Relaxed crystal structures

Hf2V3Os (P63/mmc), relaxed in r2SCAN:
{"group": "P6_3/mmc", "cell": {"a": 5.216, "c": 8.241}, "sites": [["Hf", "4f", "1/3", "2/3", 0.0607], ["Os", "2a", 0, 0, 0], ["V", "6h", 0.8306, 0.6612, 0.25]]}

HfIr2 (P63/mmc), relaxed in PBE:
{"group": "P6_3/mmc", "cell": {"a": 5.252, "c": 8.459}, "sites": [["Hf", "4f", "1/3", "2/3", 0.0714], ["Ir", "2a", 0, 0, 0], ["Ir", "6h", 0.8292, 0.6584, 0.25]]}

Hf2Ru3Si (P63/mmc), relaxed in PBE:
{"group": "P6_3/mmc", "cell": {"a": 5.382, "c": 7.643}, "sites": [["Hf", "4f", "1/3", "2/3", 0.0584], ["Si", "2a", 0, 0, 0], ["Ru", "6h", 0.8308, 0.6616, 0.25]]}

Hf2Tc3Ir (P63/mmc), relaxed in r2SCAN:
{"group": "P6_3/mmc", "cell": {"a": 5.092, "c": 8.876}, "sites": [["Hf", "4f", "1/3", "2/3", 0.0692], ["Ir", "2a", 0, 0, 0], ["Tc", "6h", 0.8278, 0.6556, 0.25]]}
